Relaxed structures: Pmc21 AlInN2(100) [wurtzite (11-20)] on P4/nmm SrTiN2(001)

1 cell of AlInN2(100) on 2 of SrTiN2(001), with [010] along [110]; the film is strained by +2.1% and −4.8% in the plane and +1.5% along its normal. The learned potential PET-MAD placed the film on the substrate, for up to three pairs of terminations. DFT then relaxed up to 6 Å on each side of the interface, with the rest of the substrate held and the rest of the film rigid, and the same atoms of each slab alone.

The interface (12 Al, 12 In, 48 N, 12 Sr and 12 Ti atoms), relaxed in r2SCAN+rVV10:
96
Lattice="3.877 3.877 0 -3.877 3.877 0 0 0 56" pbc="T T F"
Sr 0.007 1.942 7.401
Sr 0.007 5.819 7.401
N -1.935 3.877 7.558
N 1.942 3.877 7.558
Ti -1.937 3.88 9.373
Ti 1.94 3.88 9.373
N -0.002 0.002 10.033
N 1.935 1.941 10.035
N -0.002 3.879 10.033
N 1.935 5.818 10.035
Ti 0 1.94 10.691
Ti 0 5.817 10.691
N 0 1.939 12.519
N 0 5.816 12.519
Sr -1.938 3.877 12.626
Sr 1.938 3.877 12.626
Sr 0 1.939 15.116
Sr 0 5.816 15.116
N -1.938 3.877 15.222
N 1.938 3.877 15.222
Ti -1.938 3.877 17.05
Ti 1.938 3.877 17.05
N 0 0 17.717
N -1.938 1.939 17.717
N 1.939 1.939 17.717
N 0 3.877 17.717
Ti 0 1.939 18.383
Ti 0 5.816 18.383
N 0 1.939 20.211
N 0 5.816 20.211
Sr -1.938 3.877 20.318
Sr 1.938 3.877 20.318
Sr 0 1.939 22.808
Sr 0 5.816 22.808
N -1.938 3.877 22.914
N 1.938 3.877 22.914
Ti -1.938 3.881 24.737
Ti 1.936 3.877 24.737
N -0.001 0.003 25.398
N -1.94 1.941 25.398
N 1.937 1.94 25.403
N 0 3.88 25.403
Ti -0.007 1.938 26.075
Ti 0.002 5.825 26.075
N -0.009 1.964 27.897
N -0.023 5.827 27.897
Sr 1.906 3.84 27.987
Sr -1.899 3.913 27.987
In -0.101 1.559 30.166
In 0.383 5.919 30.165
N -2.479 3.913 30.315
N 1.905 4.42 30.315
N -0.047 2.865 31.835
N -0.922 5.865 31.834
Al 1.737 3.445 31.889
Al -1.504 4.084 31.889
In -0.12 1.535 33.521
In 0.411 5.935 33.518
N -2.409 3.912 33.563
N 1.91 4.346 33.564
N -0.041 2.84 35.207
Al 1.748 3.398 35.206
Al -1.468 4.082 35.206
N -0.885 5.849 35.206
In -0.117 1.529 36.876
N -2.398 3.915 36.874
N 1.924 4.328 36.875
In 0.432 5.93 36.875
N -0.041 2.84 38.545
Al 1.748 3.398 38.544
Al -1.468 4.082 38.544
N -0.885 5.849 38.544
In -0.117 1.529 40.214
N -2.398 3.915 40.213
N 1.924 4.328 40.213
In 0.432 5.93 40.214
N -0.041 2.84 41.884
Al 1.748 3.398 41.883
Al -1.468 4.082 41.883
N -0.885 5.849 41.883
In -0.117 1.529 43.553
N -2.398 3.915 43.551
N 1.924 4.328 43.552
In 0.432 5.93 43.552
N -0.044 2.815 45.237
Al 1.74 3.393 45.194
Al -1.45 4.089 45.192
N -0.862 5.865 45.235
N -2.418 3.935 46.847
N 1.89 4.365 46.846
In -0.162 1.522 46.965
In 0.426 5.987 46.963
Al 1.651 3.219 48.296
Al -1.269 4.177 48.295
N -0.081 2.878 48.6
N -0.928 5.909 48.601

The strained slab of Pmc21 AlInN2(100) [wurtzite (11-20)] alone (12 Al, 12 In and 24 N atoms), relaxed in r2SCAN+rVV10:
48
Lattice="3.877 3.877 0 -3.877 3.877 0 0 0 32" pbc="T T F"
In -0.113 1.417 6.845
N -2.44 3.926 6.829
N 1.893 4.382 6.83
In 0.525 5.933 6.843
N -0.049 2.852 8.411
Al 1.732 3.425 8.431
Al -1.484 4.089 8.431
N -0.908 5.868 8.41
In -0.117 1.528 10.104
N -2.399 3.912 10.123
N 1.911 4.336 10.125
In 0.419 5.932 10.101
N -0.04 2.84 11.777
Al 1.748 3.398 11.776
Al -1.467 4.081 11.775
N -0.884 5.849 11.776
In -0.117 1.529 13.446
N -2.398 3.914 13.444
N 1.924 4.327 13.445
In 0.433 5.93 13.445
N -0.04 2.84 15.115
Al 1.748 3.398 15.114
Al -1.467 4.081 15.114
N -0.884 5.849 15.114
In -0.117 1.529 16.784
N -2.398 3.914 16.783
N 1.924 4.327 16.783
In 0.433 5.93 16.784
N -0.04 2.84 18.454
Al 1.748 3.398 18.453
Al -1.467 4.081 18.453
N -0.884 5.849 18.453
In -0.117 1.529 20.123
N -2.398 3.914 20.121
N 1.924 4.327 20.122
In 0.433 5.93 20.122
N -0.043 2.814 21.807
Al 1.741 3.392 21.764
Al -1.449 4.088 21.762
N -0.862 5.864 21.805
N -2.417 3.934 23.418
N 1.891 4.364 23.416
In -0.161 1.522 23.535
In 0.427 5.987 23.533
Al 1.652 3.219 24.866
Al -1.268 4.176 24.865
N -0.081 2.878 25.17
N -0.928 5.909 25.171

The interface (12 Al, 12 In, 48 N, 12 Sr and 12 Ti atoms), relaxed in r2SCAN+rVV10:
96
Lattice="3.877 3.877 0 -3.877 3.877 0 0 0 53.76" pbc="T T F"
Sr 0.007 1.942 6.505
Sr 0.007 5.819 6.505
N -1.935 3.877 6.662
N 1.942 3.877 6.662
Ti -1.937 3.88 8.478
Ti 1.94 3.88 8.478
N -0.002 0.002 9.138
N 1.935 1.941 9.139
N -0.002 3.879 9.138
N 1.935 5.818 9.139
Ti 0 1.94 9.796
Ti 0 5.817 9.796
N 0 1.939 11.624
N 0 5.816 11.624
Sr -1.938 3.877 11.73
Sr 1.938 3.877 11.73
Sr 0 1.939 14.22
Sr 0 5.816 14.22
N -1.938 3.877 14.327
N 1.938 3.877 14.327
Ti -1.938 3.877 16.155
Ti 1.938 3.877 16.155
N 0 0 16.821
N -1.938 1.939 16.821
N 1.939 1.939 16.821
N 0 3.877 16.821
Ti 0 1.939 17.488
Ti 0 5.816 17.488
N 0 1.939 19.316
N 0 5.816 19.316
Sr -1.938 3.877 19.422
Sr 1.938 3.877 19.422
Sr 0 1.939 21.912
Sr 0 5.816 21.912
N -1.938 3.877 22.019
N 1.938 3.877 22.019
Ti -1.941 3.878 23.839
Ti 1.94 3.883 23.839
N 0.004 0.004 24.499
N -1.938 1.938 24.498
N 1.936 1.942 24.527
N 0 3.884 24.527
Ti -0.005 1.952 25.199
Ti -0.008 5.826 25.199
N -0.067 1.942 27.026
Sr -1.973 3.84 26.96
Sr 1.982 3.918 26.96
N 0.003 5.889 27.026
Al 0.476 2.16 29.029
N 0.952 3.937 29.033
N -1.99 4.873 29.033
Al -0.213 5.348 29.029
N -0.513 1.971 30.637
In -2.051 3.504 30.63
In 2.322 3.998 30.629
N -0.023 6.337 30.637
Al 0.445 2.164 32.305
N 1.018 3.942 32.306
N -1.995 4.813 32.304
Al -0.212 5.376 32.303
N -0.488 2.005 33.968
In -2.084 3.497 33.97
In 2.343 4.021 33.969
N -0.043 6.296 33.969
Al 0.443 2.172 35.638
N 1.026 3.94 35.638
N -2.007 4.808 35.639
Al -0.219 5.366 35.638
N -0.488 2.005 37.307
In -2.084 3.497 37.309
In 2.343 4.021 37.307
N -0.043 6.296 37.307
Al 0.443 2.172 38.977
N 1.026 3.94 38.977
N -2.007 4.808 38.978
Al -0.219 5.366 38.977
N -0.488 2.005 40.645
In -2.084 3.497 40.647
In 2.343 4.021 40.646
N -0.043 6.296 40.646
Al 0.443 2.172 42.315
N 1.026 3.94 42.315
N -2.007 4.808 42.316
Al -0.219 5.366 42.315
N -0.49 2.005 43.972
In -2.091 3.494 43.977
In 2.332 4.031 43.978
N -0.058 6.304 43.971
Al 0.431 2.183 45.655
N 1.009 3.961 45.674
N -2.017 4.813 45.674
Al -0.237 5.39 45.658
In -2.089 3.368 47.225
In 2.453 4.034 47.224
N -0.524 2.029 47.261
N -0.084 6.346 47.262

The strained slab of Pmc21 AlInN2(100) [wurtzite (11-20)] alone (12 Al, 12 In and 24 N atoms), relaxed in r2SCAN+rVV10:
48
Lattice="3.877 3.877 0 -3.877 3.877 0 0 0 32" pbc="T T F"
N 0.992 3.993 6.817
N -2.042 4.837 6.817
Al 0.647 2.26 7.12
Al -0.308 5.181 7.119
In -2.121 3.487 8.464
In 2.341 4.071 8.464
N -0.498 2.027 8.579
N -0.075 6.325 8.579
Al 0.462 2.182 10.233
N 1.048 3.958 10.193
N -2.009 4.785 10.191
Al -0.227 5.36 10.232
N -0.486 2.006 11.877
In -2.082 3.498 11.879
In 2.344 4.022 11.878
N -0.041 6.296 11.878
Al 0.444 2.173 13.547
N 1.027 3.941 13.547
N -2.006 4.809 13.548
Al -0.217 5.367 13.547
N -0.486 2.006 15.216
In -2.082 3.498 15.217
In 2.344 4.022 15.216
N -0.041 6.296 15.216
Al 0.444 2.173 16.885
N 1.027 3.941 16.886
N -2.006 4.809 16.886
Al -0.217 5.367 16.886
N -0.486 2.006 18.554
In -2.082 3.498 18.556
In 2.344 4.022 18.555
N -0.041 6.296 18.555
Al 0.444 2.173 20.224
N 1.027 3.941 20.224
N -2.006 4.809 20.225
Al -0.217 5.367 20.224
N -0.488 2.006 21.881
In -2.09 3.495 21.886
In 2.333 4.032 21.887
N -0.057 6.305 21.88
Al 0.433 2.184 23.564
N 1.01 3.962 23.582
N -2.016 4.814 23.583
Al -0.236 5.391 23.567
In -2.088 3.369 25.134
In 2.454 4.035 25.133
N -0.523 2.03 25.169
N -0.083 6.347 25.171
